Relaxed surfaces of LuBO3 (R-3c)

Miller indices refer to the conventional cell with roughly a = 4.9 Å, c = 16.2 Å. A slab's termination, or an adsorbate's site, needn't be the most stable one. Unless it was free, the lattice is the bulk crystal's, which may come from another functional.

A (10-17) slab (24 B, 24 Lu and 72 O atoms), relaxed in r2SCAN:
120
Lattice="9.8294 0 0 -2.4573 11.2973 0 0 0 27.5361" pbc="T T F"
O 1.451 4.794 7.702
O -0.886 4.468 7.786
O 3.922 4.969 7.755
B 0.171 5.194 8.087
O 6.272 5.27 8.17
B 5.023 5.687 8.199
Lu 2.499 6.515 8.485
O 6.348 1.5 8.565
O 1.322 1.469 8.724
O 3.928 1.492 8.677
Lu 2.715 3.411 8.753
Lu 7.389 3.649 8.814
O 0.226 6.412 8.8
O 4.621 6.937 8.754
B 5.153 1.988 8.999
O 8.849 1.863 9.386
B 0.345 2.172 9.384
O 1.971 8.333 9.738
Lu 7.533 0.202 9.802
O 5.18 3.148 9.755
Lu 2.644 0.229 9.907
O -0.797 9.659 9.986
O 0.851 3.274 10.065
O 4.061 9.517 10.05
O 7.264 8.186 10.17
B 2.674 9.438 10.151
B 7.679 9.466 10.24
O 3.067 4.982 10.37
Lu -0.168 7.568 10.573
O 6.864 10.522 10.638
O 8.007 4.482 10.742
Lu 5.208 7.668 10.697
O 2.029 10.558 10.681
O 6.062 5.72 11.339
B 2.517 5.882 11.284
B 7.425 5.573 11.351
O 1.173 5.903 11.525
O 6.807 0.973 11.647
O 1.674 0.978 11.697
Lu 4.834 3.962 11.714
Lu 0.022 4.041 11.905
O 3.373 6.771 11.872
O 3.8 1.925 11.971
O 8.251 6.458 12.008
B 2.439 2.003 12.212
B 7.394 2.054 12.304
O 8.752 2.085 12.453
O 0.66 8.435 12.529
Lu 4.996 0.087 12.707
Lu 9.761 0.075 12.704
O 6.575 3.031 12.826
O 1.872 3.081 12.841
O 5.684 8.439 12.753
B -0.01 9.507 13.047
O -1.393 9.493 13.082
O 3.546 9.461 13.17
B 4.926 9.459 13.25
O 0.67 10.599 13.548
O 4.266 4.614 13.744
Lu 2.367 7.598 13.692
Lu 7.462 7.586 13.844
O 5.563 10.57 13.793
O -0.67 4.585 13.988
B 4.903 5.724 14.286
O 6.283 5.723 14.366
B 0.01 5.677 14.489
O 1.393 5.69 14.455
O 0.585 0.806 14.695
O 5.711 0.855 14.71
Lu 2.526 3.811 14.833
Lu 7.291 3.8 14.829
O 4.145 6.745 14.783
O -0.66 6.748 15.008
O 3.534 1.802 15.083
B 4.893 1.832 15.232
B 0.019 1.884 15.324
O 1.579 8.726 15.528
O 8.487 1.962 15.565
Lu -0.022 11.143 15.631
O 6.456 8.413 15.664
O 0.783 2.908 15.839
Lu 4.995 11.222 15.822
O 5.48 2.914 15.889
O -1.173 9.281 16.011
O 3.767 9.464 16.197
B 2.404 9.61 16.185
B 7.312 9.302 16.252
Lu 4.622 7.516 16.839
O 1.822 10.702 16.794
O 7.8 4.626 16.855
O 2.966 4.662 16.898
Lu 0.168 7.616 16.964
O 6.762 10.201 17.166
B 2.15 5.718 17.296
B 7.156 5.746 17.386
O 2.566 6.998 17.366
O 1.606 0.613 17.471
O 5.768 5.666 17.486
Lu -0.186 3.657 17.629
O 0.797 5.524 17.55
Lu 4.754 3.685 17.734
O 7.106 0.739 17.782
O 7.858 6.85 17.798
O 3.438 2.023 18.15
B 2.112 1.714 18.152
B 7.134 1.898 18.537
Lu 4.898 0.238 18.722
O -0.226 8.772 18.736
Lu 9.572 0.475 18.783
O 1.135 2.417 18.812
O 5.208 8.247 18.782
O 8.359 2.394 18.859
O 5.939 2.387 18.971
Lu 7.33 8.668 19.051
B 4.806 9.497 19.337
O 3.557 9.914 19.366
B -0.171 9.99 19.45
O 5.908 10.215 19.781
O -1.451 10.39 19.834
O 0.886 10.716 19.75
